Relaxed structures: amorphous Si68H20N12 at 2.341 g/cm³

A learned potential made each cell by melting and quenching, and DFT then relaxed it at 0 K.

A cell of the glass, at a fixed density (H24N14Si80), relaxed in r2SCAN+rVV10:
118
Lattice="12.0507 0 0 0 12.0507 0 0 0 12.0507" pbc="T T T"
Si 8.355 3.926 0.056
Si 2.746 10.242 0.198
Si 2.006 0.39 0.296
Si 9.875 5.72 0.281
Si 7.835 11.92 0.306
Si 10.002 8.048 0.424
H 11.125 11.29 0.381
Si 9.189 1.748 0.526
Si 4.912 9.662 0.757
Si 3.88 1.798 0.971
Si 12.028 4.95 0.968
Si 3.176 6.947 1.04
Si 6.476 4.555 1.238
Si 1.661 8.653 1.507
Si 7.085 6.826 1.794
Si 6.379 11.025 1.879
H 10.096 10.782 2.032
Si 4.986 7.744 2.114
Si 1.949 5.417 2.214
Si 1.121 1.242 2.313
Si 11.723 3.071 2.268
Si 9.75 9.358 2.311
Si 2.76 3.241 2.384
Si 7.495 9.049 2.642
Si 4.931 0.598 2.787
Si 9.777 1.921 2.762
Si 7.203 5.1 3.394
Si 2.708 0.19 3.664
H 8.073 0.401 3.797
Si 1.143 8.58 3.779
Si 11.257 0.486 3.961
Si 8.201 3.106 4.094
Si 6.089 2.041 4.24
Si 10.92 8.723 4.174
Si 2.314 6.634 4.304
Si 4.436 7.504 4.345
H 5.114 3.168 4.415
Si 0.231 3.872 4.378
Si 2.522 3.427 4.649
H 11.712 5.231 4.595
H 10.318 7.478 4.709
Si 6.959 9.686 4.771
Si 1.93 10.466 4.876
Si 8.303 11.511 4.918
Si 5.996 5.931 5.184
H 5.388 10.247 5.196
Si 10.46 10.738 5.279
Si 11.135 2.232 5.524
Si 3.941 9.487 5.517
Si 2.537 1.336 5.681
H 8.981 6.758 5.684
H 11.875 6.363 6.125
N 7.381 8.84 6.187
Si 9.235 3.346 6.258
H 9.591 4.792 6.348
Si 7.68 7.119 6.293
Si 6.106 1.331 6.457
H 6.295 3.06 6.712
Si 3.209 4.173 6.665
Si 2.891 6.401 6.655
Si 5.464 4.393 6.867
Si 4.174 0.385 6.995
Si 0.668 1.77 7.04
N 10.679 10.618 7.023
H 10.127 7.961 7.067
N 3.38 9.212 7.138
Si 7.872 12.048 7.133
Si 0.724 6.886 7.19
N 0.546 8.606 7.236
Si 1.768 9.847 7.236
Si 10.964 9.023 7.667
Si 7.46 9.77 7.688
N 9.205 0.689 8.033
Si 1.409 3.698 8.076
N 0.11 0.655 8.234
Si 3.85 7.933 8.201
Si 10.674 11.847 8.247
H 8.742 9.297 8.297
Si 9.11 2.391 8.445
Si 7.51 6.787 8.599
H 10.644 5.081 8.71
Si 0.036 5.458 8.862
N 1.691 10.502 8.856
Si 3.44 1.092 9.037
Si 6.264 4.918 8.952
Si 5.984 8.507 8.953
Si 1.4 0.115 9.269
H 8.736 6.902 9.432
H 6.239 11.983 9.556
N 2.874 7.988 9.674
H 8.152 10.721 9.702
H 0.129 2.753 9.837
Si 2.874 3.206 9.755
N 10.762 11.175 9.839
Si 7.456 3.23 9.98
Si 10.881 9.451 9.951
H 3.943 0.239 10.145
Si 10.737 2.729 10.141
Si 1.913 9.386 10.168
Si 4.391 4.862 10.297
N 0.316 8.937 10.644
N 6.169 2.297 10.722
H 10.403 4.029 10.738
Si 2.973 6.619 10.808
N 0.947 0.348 10.94
Si 6.201 0.577 10.902
H 10.186 5.958 10.876
Si 0.825 5.753 11.022
Si 8.23 10.055 11.026
H 2.146 3.043 11.062
N 9.61 8.998 11.051
Si 11.314 0.041 11.21
Si 6.303 8.767 11.198
N 10.468 1.532 11.382
H 4.967 0.166 11.629
H 6.768 7.416 11.691
Si 5.197 3.272 11.833
Si 0.184 7.819 11.983

A cell of the glass, at a fixed density (H22N14Si77), relaxed in r2SCAN+rVV10:
113
Lattice="11.9085 0 0 0 11.9085 0 0 0 11.9085" pbc="T T T"
Si 3.926 1.027 0.076
Si 8.039 3.258 0.145
N 5.667 1.245 0.178
Si 4.289 9.245 0.196
H 2.467 6.738 0.333
Si 11.905 8.172 0.358
N 0.153 4.645 0.476
Si 9.619 8.69 0.571
Si 0.69 10.508 0.578
Si 7.482 7.685 0.677
Si 6.526 9.813 0.749
N 9.294 4.255 0.793
Si 6.12 2.626 1.195
Si 4.979 4.627 1.168
Si 2.826 3.871 1.598
N 0.247 7.133 1.782
H 9.468 6.6 1.87
H 0.124 2.119 1.994
Si 0.324 5.419 2.008
H 1.682 0.942 2.15
Si 10.719 1.462 2.094
Si 3.001 1.614 2.119
Si 9.352 5.188 2.257
Si 6.474 6.122 2.317
H 9.729 2.44 2.628
N 1.839 4.891 2.612
Si 3.667 8.885 2.588
Si 10.045 9.377 2.746
Si 1.563 9.934 2.708
N 10.894 4.902 3.045
N 7.78 5.083 3.029
Si 6.758 10.304 3.029
Si 0.09 8.202 3.17
Si 6.402 1.914 3.322
Si 10.158 11.599 3.471
Si 7.887 0.23 3.82
Si 4.442 6.886 3.793
Si 4.32 0.928 3.881
Si 4.704 10.501 3.925
Si 2.801 5.171 4.03
Si 8.215 8.831 3.965
Si 7.428 3.79 4.146
H 3.647 3.931 4.15
H 8.761 3.346 4.662
Si 11.176 4.343 4.691
Si 1.514 11.162 4.756
Si 11.788 2.145 5.105
Si 0.418 7.37 5.292
N 6.386 4.333 5.397
Si 5.897 5.994 5.503
Si 7.885 7.187 5.495
Si 11.302 11.786 5.573
Si 9.44 9.795 5.732
Si 2.954 0.945 5.755
Si 1.318 5.166 5.812
Si 3.532 7.936 5.816
Si 9.606 5.639 5.899
Si 1.645 9.217 5.984
Si 7.951 0.756 6.126
Si 4.945 9.735 6.129
H 9.382 1.193 6.18
H 4.672 2.546 6.272
Si 1.543 2.638 6.628
Si 10.437 7.809 6.569
Si 5.917 3.247 6.659
N 7.127 2.05 7.009
Si 6.937 8.761 6.954
Si 2.749 6.301 7.383
Si 4.176 11.62 7.352
Si 8.063 10.728 7.489
Si 5.009 5.904 7.633
Si 9.184 4.768 7.88
N 5.561 4.271 8
Si 11.62 11.309 7.998
H 10.069 3.611 8.196
Si 1.261 9.475 8.244
Si 0.736 1.511 8.507
H 9.146 1.442 8.574
Si 7.747 1.929 8.642
Si 6.073 11.405 8.673
Si 5.991 7.717 8.796
Si 10.156 8.203 8.837
H 3.271 3.452 9.024
H 11.572 2.367 9.08
Si 9.707 10.463 9.095
Si 3.018 10.625 9.1
H 7.734 3.298 9.19
Si 1.816 7.338 9.262
Si 4.67 3.771 9.408
N 6.787 0.799 9.541
H 1.721 1.246 9.594
Si 9.022 6.276 9.604
Si 4.965 9.572 9.713
H 5.326 2.578 9.957
Si 11.635 7.069 10.244
H 1.801 4.333 10.342
N 10.427 5.817 10.55
Si 6.979 6.639 10.582
H 10.577 3.251 10.717
H 10.992 1.123 10.849
H 7.596 4.005 10.846
Si 4.948 5.511 10.945
H 3.411 2.031 10.997
Si 3.343 7.235 11.126
Si 7.036 0.642 11.239
H 1.013 2.34 11.44
Si 9.14 10.633 11.381
Si 2.81 10.939 11.42
N 8.438 1.631 11.565
Si 10.583 4.461 11.563
N 7.395 10.906 11.606
Si 1.457 3.737 11.662
Si 9.977 0.802 11.884

A cell of the glass, at a fixed density (H24N14Si80), relaxed in r2SCAN+rVV10:
118
Lattice="12.0507 0 0 0 12.0507 0 0 0 12.0507" pbc="T T T"
Si 2.17 3.91 0.014
Si 3.064 10.251 0.127
Si 10.956 10.661 0.17
H 5.913 0.329 0.301
H 4.696 7.486 0.56
Si 11.972 1.69 0.767
Si 4.279 3.259 0.783
Si 8.427 3.761 0.847
Si 9.917 0.577 0.881
Si 0.091 3.969 0.988
Si 7.078 5.652 1.011
Si 2.937 0.797 1.199
Si 3.717 8.331 1.286
N 3.343 11.223 1.586
N 1.293 1.09 1.708
N 4.235 1.799 1.746
Si 11.753 7.569 1.819
Si 8.131 9.315 1.803
Si 2.03 6.932 1.92
Si 5.218 4.862 2.125
Si 10.556 9.586 2.16
H 0.13 4.47 2.398
N 4.723 9.027 2.539
H 11.102 6.5 2.627
Si 7.694 7.216 2.718
N 5.868 11.697 2.692
Si 7.735 2.498 2.848
Si 4.471 10.697 2.79
Si 5.514 1.343 2.864
Si 9.137 0.553 3.039
H 11.92 3.162 3.328
Si 7.405 11.078 3.284
Si 1.06 1.099 3.405
Si 3.488 5.8 3.372
Si 5.73 8.096 3.597
N 11.919 2.266 3.808
H 2.391 1.373 3.945
Si 10.833 11.152 3.933
Si 6.451 4.066 3.953
H 4.555 6.9 3.982
H 11.447 7.925 4.243
N 0.458 11.72 4.18
H 10.114 5.759 4.251
N 3.988 10.781 4.432
N 4.775 1.472 4.466
H 1.947 3.574 4.57
H 1.871 7.153 4.601
H 0.302 5.077 4.887
Si 8.23 7.277 5.061
N 11.573 7.731 5.239
H 3.815 8.122 5.198
Si 11.117 2.214 5.301
Si 2.979 4.404 5.262
Si 10.956 5.237 5.347
Si 4.202 0.147 5.392
Si 4.958 2.997 5.357
Si 3.522 9.52 5.519
H 10.267 1.051 5.564
N 1.788 9.527 5.583
Si 1.34 11.188 5.575
N 10.314 3.641 5.669
Si 7.285 5.254 5.674
Si 1.175 7.915 5.656
Si 6.558 8.793 5.725
Si 7.641 10.957 5.767
Si 9.921 10.486 5.947
N 2.631 0.184 6.127
Si 10.124 8.21 6.09
H 0.299 1.921 6.239
Si 8.749 3.617 6.49
H 5.163 11.982 6.495
Si 7.887 1.391 6.604
H 10.784 5.852 6.679
H 0.424 11.289 6.717
H 4.087 9.874 6.838
Si 1.922 5.411 7.235
N 1.537 7.154 7.169
Si 5.899 2.336 7.438
Si 5.677 5.423 7.401
H 10.237 7.773 7.512
Si 5.831 7.73 7.725
Si 2.438 0.802 7.771
Si 10.985 11.556 7.786
Si 0.26 1.607 7.932
Si 7.572 10.784 8.271
Si 9.013 0.506 8.439
Si 0.397 3.924 8.461
Si 3.746 4.847 8.534
H 4.637 0.063 8.569
Si 8.686 4.839 8.553
Si 1.716 8.178 8.628
H 2.389 11.664 8.692
Si 3.791 2.471 8.814
Si 6.638 3.929 9.001
Si 7.704 6.993 9.048
Si 0.115 9.896 9.123
Si 4.078 8.37 9.203
Si 5.768 11.62 9.395
H 0.519 5.704 9.508
Si 10.493 4.097 9.712
Si 8.304 9.133 9.716
Si 10.096 1.834 9.94
Si 1.781 2.897 10.032
Si 4.319 6.339 10.353
Si 0.889 6.856 10.405
Si 10.406 9.168 10.534
Si 0.294 1.138 10.583
Si 5.245 2.931 10.66
Si 4.879 9.989 10.728
Si 6.403 0.983 11.111
Si 6.531 6.749 11.094
Si 0.958 10.934 11.093
Si 8.508 1.822 11.587
Si 6.928 9.054 11.636
Si 11.007 7.185 11.681
H 2.925 0.934 11.771
Si 2.538 6.118 11.798
Si 10.371 4.906 11.899

A cell of the glass, at a fixed density (H24N14Si81), relaxed in r2SCAN+rVV10:
119
Lattice="12.0962 0 0 0 12.0962 0 0 0 12.0962" pbc="T T T"
H 6.113 6.15 0.127
H 3.446 2.893 0.427
Si 5.28 7.346 0.429
Si 11.563 3.708 0.513
N 6.301 8.72 0.531
N 7.83 1.427 0.709
N 0.502 2.349 0.841
Si 1.356 7.591 0.805
Si 7.113 11.901 0.826
Si 9.517 1.656 1.015
Si 6.885 2.899 1.031
N 9.945 3.334 0.993
H 4.292 5.045 1.147
Si 10.328 9.432 1.083
Si 12.085 11.003 1.206
H 11.985 4.848 1.342
H 0.019 7.183 1.299
Si 1.93 9.792 1.307
Si 8.76 4.567 1.374
H 2.331 6.625 1.382
Si 4.834 0.122 1.519
H 4.701 7.182 1.786
H 2.27 3.973 1.944
H 2.598 1.541 2.144
Si 1.609 2.647 2.136
Si 7.037 8.764 2.108
Si 8.476 10.492 2.061
H 7.642 7.416 2.383
N 9.858 1.019 2.599
Si 5.335 2.112 2.667
Si 3.646 10.49 2.731
H 0.45 5.567 3.035
Si 10.576 8.137 3.069
Si 10.971 11.826 3.06
Si 5.853 5.138 3.284
Si 9.547 5.899 3.32
Si 5.356 9.053 3.66
H 8.924 3.207 3.782
Si 3.715 5.631 3.83
Si 8.937 1.719 3.934
Si 9.689 10.086 3.96
Si 11.637 4.982 4.062
H 6.718 11.634 4.088
Si 6.707 1.027 4.2
Si 0.556 2.872 4.17
Si 0.364 8.306 4.438
Si 0.384 0.588 4.519
H 3.08 1.578 4.504
Si 4.756 3.485 4.544
Si 2.353 11.431 4.477
Si 5.756 7.003 4.776
Si 2.357 7.125 5.004
Si 8.058 6.134 5.142
Si 2.6 2.759 5.29
H 3.236 12.024 5.507
H 7.662 4.744 5.556
Si 5.236 10.026 5.711
H 5.103 11.5 5.653
Si 0.69 5.732 5.928
Si 1.122 10.007 5.86
Si 9.056 10.719 6.017
Si 9.453 0.981 6.053
Si 5.782 2.023 6.163
H 5.243 7.008 6.171
Si 3.192 9.102 6.421
Si 11.556 7.574 6.512
Si 11.639 0.418 6.666
H 3.262 5.129 6.844
N 2.549 2.206 6.97
Si 9.44 6.73 7.012
Si 7.141 9.849 6.974
Si 7.734 1.825 7.414
Si 3.931 1.321 7.579
Si 0.3 4.177 7.59
H 5.863 5.67 7.632
Si 10.7 10.645 7.647
Si 0.915 1.981 7.654
Si 3.407 11.157 7.992
Si 10.197 4.723 8.092
H 5.24 7.977 8.109
Si 3.054 5.087 8.304
Si 7.955 8.056 8.267
Si 0.128 8.999 8.289
Si 7.176 11.815 8.282
Si 3.777 8.139 8.403
N 1.507 4.518 8.819
Si 6.569 6.252 8.806
H 4.116 4.204 8.859
Si 8.936 3.002 9.037
N 3.085 6.661 8.977
Si 1.39 10.847 9.224
Si 9.195 11.35 9.3
Si 5.219 11.423 9.457
Si 0.429 0.862 9.657
Si 4.695 1.684 9.932
H 5.592 6.588 9.858
Si 10.186 1.165 10.103
Si 7.601 4.617 10.08
Si 10.941 5.395 10.206
Si 11.951 7.537 10.195
Si 8.633 9.281 10.154
N 5.524 10.017 10.409
Si 1.476 4.017 10.451
Si 4.044 9.132 10.479
H 1.995 2.664 10.67
Si 2.788 6.66 10.677
N 11.926 4.145 10.968
Si 5.861 3.43 11.069
N 2.689 5.021 11.2
N 1.329 7.447 11.151
Si 2.458 10.576 11.271
N 4.049 7.618 11.384
Si 10.021 8.025 11.406
Si 3.713 0.418 11.547
Si 9.018 5.86 11.529
Si 6.85 9.908 11.487
N 10.457 1.049 11.825
Si 0.101 0.903 12.034
Si 3.942 4.215 12.069

A cell of the glass, at a fixed density (H22N14Si77), relaxed in r2SCAN+rVV10:
113
Lattice="11.9085 0 0 0 11.9085 0 0 0 11.9085" pbc="T T T"
Si 10.545 7.079 0.089
Si 10.635 0.724 0.158
Si 3.289 9.705 0.226
Si 6.887 10.711 0.512
N 5.303 1.909 0.727
H 7.801 1.525 0.778
Si 4.988 3.628 0.805
H 3.519 3.862 0.787
H 9.059 9.967 0.794
Si 10.786 4.84 0.984
Si 8.891 3.482 1.12
Si 11.612 8.863 1.145
H 5.048 7.882 1.297
Si 1.89 8.149 1.372
N 8.349 10.347 1.419
H 7.551 3.943 1.557
Si 4.792 10.691 1.626
Si 1.863 1.866 1.885
Si 4.696 1.048 2.108
H 5.469 4.272 2.06
Si 7.903 7.046 2.059
Si 9.677 1.611 2.211
Si 0.468 3.801 2.493
H 8.177 5.658 2.497
N 3.387 2.044 2.723
H 9.257 7.692 2.675
Si 1.476 11.519 2.726
Si 5.117 8.089 2.771
Si 11.333 10.296 2.934
Si 8.97 10.609 3.023
N 4.63 9.714 3.091
N 6.75 7.682 3.163
Si 2.366 7.354 3.522
H 7.731 3.731 3.606
N 4.091 7.02 3.602
H 10.665 6.093 3.742
Si 8.157 0.718 3.772
Si 11.198 2.323 3.832
H 8.63 9.454 3.909
Si 1.643 5.168 3.979
Si 5.875 1.103 4.058
Si 3.33 10.415 4.053
N 3.273 4.519 4.248
Si 9.989 7.367 4.166
Si 3.693 2.867 4.255
N 5.417 2.774 4.454
Si 0.696 0.649 4.648
Si 6.72 3.858 4.682
N 6.096 5.457 4.734
Si 4.385 5.745 4.713
Si 6.959 6.962 4.726
Si 11.51 9.072 4.933
H 8.748 1.074 5.083
Si 1.906 8.952 5.15
N 8.615 6.968 5.174
H 7.273 10.266 5.531
Si 4.417 11.867 5.534
H 9.796 11.441 5.688
Si 2.596 1.449 5.786
Si 10.371 2.968 5.876
H 7.434 3.477 5.917
H 9.557 4.227 5.854
N 6.189 7.887 5.941
Si 11.237 11.163 5.954
Si 0.73 5.507 6.138
N 4.037 6.203 6.335
Si 6.95 9.282 6.585
Si 11.292 7.338 6.711
Si 9.028 7.203 6.897
Si 5.33 6.982 7.134
Si 2.544 6.451 7.175
Si 0.223 3.597 7.329
Si 5.644 0.348 7.515
N 8.35 8.733 7.472
Si 2.25 8.757 7.465
H 5.995 9.837 7.571
Si 9.704 1.614 7.654
H 7.52 4.343 7.685
Si 1.574 1.73 7.875
Si 6.023 2.615 7.88
H 6.188 6.015 7.859
Si 11.569 0.242 8.037
H 4.844 7.958 8.127
Si 7.922 0.137 8.165
Si 8.558 5.303 8.247
Si 0.196 8.515 8.522
Si 10.246 3.679 8.745
Si 8.565 9.848 8.841
Si 2.828 5.218 9.087
Si 3.222 10.047 9.136
Si 4.429 3.589 9.152
Si 10.853 10.296 9.326
H 11.675 5.725 9.491
Si 3.172 1.671 9.623
Si 4.69 11.818 9.609
Si 7.233 1.764 9.725
Si 0.2 6.944 10.243
Si 7.731 5.421 10.423
Si 4.646 8.736 10.442
Si 4.023 6.534 10.633
Si 7.033 9.201 10.63
Si 8.692 3.325 10.733
Si 1.584 4.279 10.846
Si 5.546 4.785 10.814
Si 1.945 11.076 10.851
Si 11.297 3.543 10.959
H 9.41 0.743 11.195
N 11.759 1.887 11.372
Si 1.651 1.889 11.462
Si 11.652 10.593 11.485
Si 2.015 6.407 11.738
Si 8.194 7.34 11.663
Si 6.625 1.073 11.839

A cell of the glass, at a fixed density (H24N14Si80), relaxed in r2SCAN+rVV10:
118
Lattice="12.0507 0 0 0 12.0507 0 0 0 12.0507" pbc="T T T"
H 7.605 8.305 0.149
Si 6.46 10.297 0.053
Si 2.672 10.862 0.1
Si 0.298 11.127 0.105
Si 3.695 2.842 0.265
Si 0.616 4.978 0.479
Si 7.095 6.943 0.475
Si 9.119 5.887 0.751
Si 0.015 1.291 0.864
H 1.629 8.489 0.86
Si 10.319 10.048 0.929
Si 2.888 5.303 0.951
Si 9.771 1.855 1.271
Si 10.547 7.714 1.485
H 3.252 10.9 1.473
Si 6.605 3.74 1.723
N 5.869 7.072 1.674
N 6.213 9.878 1.739
Si 2.395 7.568 1.757
Si 8.903 3.897 2.13
H 5.425 0.695 2.236
Si 4.95 2.113 2.158
Si 9.217 11.794 2.171
Si 5.357 8.512 2.415
H 2.282 2.83 2.486
N 3.644 8.538 2.527
Si 1.056 2.04 2.777
Si 0.23 4.814 2.758
Si 5.796 5.68 2.779
H 1.382 7.465 2.877
Si 7.408 10.48 2.865
Si 3.617 5.131 3.214
H 8.331 9.349 3.159
Si 0.827 10.295 3.161
N 11.9 3.18 3.327
H 8.17 7.313 3.339
Si 10.833 6.487 3.459
H 9.906 11.873 3.502
Si 2.834 9.29 3.871
N 5.895 8.376 4.084
Si 1.388 0.239 4.214
Si 4.378 3.143 4.194
Si 7.004 7.011 4.228
Si 9.434 4.776 4.302
N 6.644 10.954 4.334
Si 1.678 5.612 4.426
H 7.673 1.335 4.57
H 5.746 3.562 4.679
Si 11.557 9.31 4.716
H 5.284 1.061 4.847
N 3.958 10.317 4.784
Si 11.198 3.263 4.914
Si 5.597 9.76 5.027
Si 6.608 0.426 5.068
H 8.471 8.818 5.262
Si 11.97 7.137 5.445
N 10.636 1.77 5.593
H 9.064 11.139 5.566
Si 2.177 7.967 5.687
Si 9.509 9.749 5.762
Si 2.956 11.429 5.75
Si 11.941 0.614 5.867
Si 8.144 5.916 5.909
Si 1.108 4.022 6.049
Si 3.251 3.018 6.27
H 11.35 11.364 6.276
H 5.933 2.578 6.742
N 5.977 9.49 6.671
N 6.748 0.179 6.784
Si 10.154 6.749 6.934
Si 3.607 6.732 6.981
H 0.589 1.089 7.097
Si 9.82 1.584 7.121
H 9.601 0.142 7.18
Si 2.047 9.825 7.234
Si 3.334 1.01 7.413
N 8.389 2.443 7.433
Si 6.832 1.72 7.537
Si 4.474 4.644 7.531
Si 6.874 5.139 7.717
Si 5.198 8.253 7.696
Si 6.446 10.799 7.705
Si 10.094 8.884 7.85
H 10.764 2.015 8.197
Si 0.515 4.692 8.17
H 7.661 10.436 8.456
Si 8.541 3.749 8.592
Si 10.357 5.177 8.614
Si 1.898 6.512 8.611
Si 0.136 9.635 8.587
Si 6.832 7.143 8.923
Si 3.918 9.728 8.852
N 5.147 11.005 8.86
H 8.889 0.242 8.976
Si 4.785 0.612 9.224
Si 1.758 0.946 9.23
N 6.272 1.536 9.157
Si 1.501 3.205 9.626
Si 3.254 4.844 9.598
Si 8.782 8.314 9.714
Si 11.982 11.577 9.839
Si 1.078 8.113 10.08
Si 9.731 0.041 10.177
N 8.487 3.03 10.171
Si 6.981 2.249 10.576
Si 9.911 6.386 10.59
Si 5.978 6.031 10.772
Si 3.109 8.888 10.867
Si 3.318 0.817 11.033
Si 9.8 2.251 11.031
Si 3.817 6.526 11.235
Si 8.718 10.185 11.229
H 5.689 9.326 11.277
Si 12.037 3.038 11.356
H 7.306 1.166 11.542
Si 5.739 3.846 11.593
Si 11.846 7.002 11.688
H 5.873 11.646 11.894
